Relaxed structures: P-6m2 InSe(0001) on P-3m1 CaZn2P2(0001)

1 cell of InSe(0001) on 1 of CaZn2P2(0001), with [11-20] along [11-20]; the film is strained by −0.5% and −0.5% in the plane and +0.5% along its normal. The learned potential PET-MAD placed the film on the substrate, for up to three pairs of terminations. DFT then relaxed up to 6 Å on each side of the interface, with the rest of the substrate held and the rest of the film rigid, and the same atoms of each slab alone.

The interface (4 Ca, 8 In, 8 P, 8 Se and 8 Zn atoms), relaxed in r2SCAN+rVV10:
36
Lattice="4.0037 0 0 -2.0019 3.4673 0 0 0 71.68" pbc="T T F"
Zn 2 1.157 6.602
P -0.003 2.312 6.958
Ca 4.003 0 8.87
P 2.002 1.155 10.641
Zn 0 2.312 11.337
Zn 2.002 1.156 13.145
P 0 2.312 13.85
Ca 0 0 15.636
P 2.002 1.156 17.423
Zn 0 2.312 18.127
Zn 2.002 1.156 19.935
P 0 2.312 20.64
Ca 0 0 22.426
P 2.002 1.156 24.213
Zn 0 2.312 24.918
Zn 2.002 1.156 26.725
P 0 2.312 27.423
Ca 0 0.001 29.208
P 2.001 1.159 31.063
Zn 0 2.314 31.524
Se -0.006 2.331 34.291
In 1.997 1.175 35.564
In 1.994 1.181 38.349
Se -0.007 2.336 39.621
Se 1.999 1.186 42.762
In -0.003 0.03 44.042
In -0.007 0.025 46.831
Se 1.994 1.18 48.111
Se -0.001 2.342 51.253
In 2 1.186 52.534
In 1.995 1.181 55.322
Se -0.007 2.336 56.604
Se 1.999 1.186 59.745
In -0.003 0.03 61.025
In 0.005 0.038 63.819
Se 2.007 1.193 65.1

The strained slab of P-6m2 InSe(0001) alone (8 In and 8 Se atoms), relaxed in r2SCAN+rVV10:
16
Lattice="4.0037 0 0 -2.0019 3.4673 0 0 0 44.8" pbc="T T F"
Se -0.003 2.346 6.982
In 1.999 1.192 8.266
In 1.995 1.186 11.06
Se -0.007 2.343 12.339
Se 2 1.193 15.48
In -0.002 0.036 16.759
In -0.007 0.031 19.548
Se 1.995 1.186 20.829
Se -0.001 2.349 23.97
In 2.001 1.193 25.251
In 1.995 1.187 28.04
Se -0.007 2.343 29.322
Se 2 1.193 32.463
In -0.002 0.036 33.742
In 0.005 0.045 36.537
Se 2.008 1.199 37.818
